Relaxed surfaces of Al12Si (Im-3)

Miller indices refer to the conventional cell with roughly a = 7.6 Å. A slab's termination, or an adsorbate's site, needn't be the most stable one. Unless it was free, the lattice is the bulk crystal's, which may come from another functional.

A (310) slab (36 Al and 3 Si atoms), relaxed in RPBE with the first 13 atoms held:
39
Lattice="7.6735 0 0 -3.8367 12.1328 0 0 0 19.9796" pbc="T T F"
Al 0 7.553 9.387
Al 2.371 3.5 9.539
Al 5.303 3.5 9.539
Al 3.837 11.504 9.666
Al -2.411 8.957 9.812
Al 2.411 8.957 9.812
Si 0 4.853 9.99
Al 2.411 0.75 10.167
Al 5.263 0.75 10.167
Al 0 10.335 10.314
Al 2.371 6.206 10.441
Al 5.303 6.206 10.441
Al 0 2.153 10.593
Al 0.001 0.361 7.126
Al -1.45 8.384 7.204
Al 1.442 8.395 7.209
Al 3.836 4.165 7.327
Al 2.438 1.67 7.481
Al 5.238 1.678 7.474
Si 3.821 9.803 7.535
Al -1.436 5.581 7.732
Al 1.435 5.59 7.736
Al 0 3.117 7.855
Al -1.425 11.087 7.982
Al 1.4 11.104 7.969
Al 3.83 7.062 8.096
Al 3.844 2.644 11.884
Al 2.437 10.735 12.011
Al -2.412 10.752 11.997
Al 0 6.589 12.124
Al 1.436 4.125 12.247
Al 6.239 4.116 12.244
Si 0.016 12.036 12.444
Al -2.438 8.036 12.499
Al 2.435 8.028 12.505
Al 3.837 5.541 12.652
Al 1.45 1.322 12.776
Al 6.231 1.311 12.77
Al -0.001 9.345 12.854

A (310) slab (36 Al and 3 Si atoms), relaxed in RPBE with the first 20 atoms held:
39
Lattice="7.6735 0 0 -3.8367 12.1328 0 0 0 19.9796" pbc="T T F"
Al 0.001 0.361 5.876
Al -1.45 8.384 5.954
Al 1.442 8.395 5.959
Al 3.836 4.165 6.077
Al 2.438 1.67 6.231
Al 5.238 1.678 6.224
Si 3.821 9.803 6.285
Al -1.436 5.581 6.482
Al 1.435 5.59 6.486
Al 0 3.117 6.605
Al -1.425 11.087 6.732
Al 1.4 11.104 6.719
Al 3.83 7.062 6.846
Al 0 7.553 8.137
Al 2.371 3.5 8.289
Al 5.303 3.5 8.289
Al 3.837 11.504 8.416
Al -2.411 8.957 8.562
Al 2.411 8.957 8.562
Si 0 4.853 8.74
Al 2.427 0.741 8.883
Al 5.257 0.739 8.876
Al 0.003 10.381 8.966
Al 2.403 6.213 9.095
Al 5.278 6.216 9.09
Al 0.006 2.158 9.187
Al 3.85 2.625 10.617
Al -2.397 10.737 10.737
Al 2.45 10.723 10.753
Al 0.017 6.561 10.855
Al 1.446 4.118 10.961
Al 6.243 4.113 10.959
Si 0.039 12.023 11.147
Al -2.427 7.995 11.206
Al 2.457 7.994 11.213
Al 3.846 5.515 11.32
Al 1.428 1.327 11.427
Al 6.262 1.324 11.42
Al 0.016 9.308 11.452

A (310) slab with N added as an adsorbate (36 Al, 1 N and 3 Si atoms), relaxed in RPBE with the first 20 atoms held:
40
Lattice="7.6735 0 0 -3.8367 12.1328 0 0 0 19.9796" pbc="T T F"
Al 0.001 0.361 5.876
Al -1.45 8.384 5.954
Al 1.442 8.395 5.959
Al 3.836 4.165 6.077
Al 2.438 1.67 6.231
Al 5.238 1.678 6.224
Si 3.821 9.803 6.285
Al -1.436 5.581 6.482
Al 1.435 5.59 6.486
Al 0 3.117 6.605
Al -1.425 11.087 6.732
Al 1.4 11.104 6.719
Al 3.83 7.062 6.846
Al 0 7.553 8.137
Al 2.371 3.5 8.289
Al 5.303 3.5 8.289
Al 3.837 11.504 8.416
Al -2.411 8.957 8.562
Al 2.411 8.957 8.562
Si 0 4.853 8.74
Al 2.428 0.749 8.91
Al 5.254 0.756 8.892
Al 0.015 10.385 9.02
Al 2.398 6.193 9.073
Al 5.274 6.192 9.084
Al 0.001 2.181 9.218
Al 3.849 2.707 10.649
Al -0.037 6.652 10.841
Al -2.44 10.809 10.801
Al 2.414 10.794 10.759
Al 1.42 4.168 10.978
Al 6.246 4.15 10.972
Si -0.031 12.079 11.201
Al 3.825 5.534 11.344
Al -2.387 8.098 11.288
Al 2.332 8.087 11.292
Al 1.427 1.409 11.483
Al 6.249 1.368 11.45
Al -0.027 9.408 11.568
N 3.813 7.271 12.036

A (310) slab with N added as an adsorbate (36 Al, 1 N and 3 Si atoms), relaxed in RPBE with the first 20 atoms held:
40
Lattice="7.6735 0 0 -3.8367 12.1328 0 0 0 19.9796" pbc="T T F"
Al 0.001 0.361 5.876
Al -1.45 8.384 5.954
Al 1.442 8.395 5.959
Al 3.836 4.165 6.077
Al 2.438 1.67 6.231
Al 5.238 1.678 6.224
Si 3.821 9.803 6.285
Al -1.436 5.581 6.482
Al 1.435 5.59 6.486
Al 0 3.117 6.605
Al -1.425 11.087 6.732
Al 1.4 11.104 6.719
Al 3.83 7.062 6.846
Al 0 7.553 8.137
Al 2.371 3.5 8.289
Al 5.303 3.5 8.289
Al 3.837 11.504 8.416
Al -2.411 8.957 8.562
Al 2.411 8.957 8.562
Si 0 4.853 8.74
Al 5.226 0.739 8.867
Al 2.412 0.756 8.888
Al 0.031 10.319 9.027
Al -0.067 2.075 9.124
Al 2.367 6.249 9.116
Al 5.163 6.163 9.074
Al 3.69 2.576 10.675
Al 0.856 8.193 10.801
Al 2.257 10.681 10.825
Al 6.101 4.017 10.939
Al 3.694 8.197 10.955
Al -1.603 9.5 11.242
Si -0.097 12.016 11.153
Al -3.055 12.128 11.206
Al 0.859 5.428 11.277
Al 3.672 5.396 11.362
Al 6.075 1.321 11.453
Al 1.004 2.737 11.482
Al -1.549 6.793 11.525
N -1.535 11.258 11.871
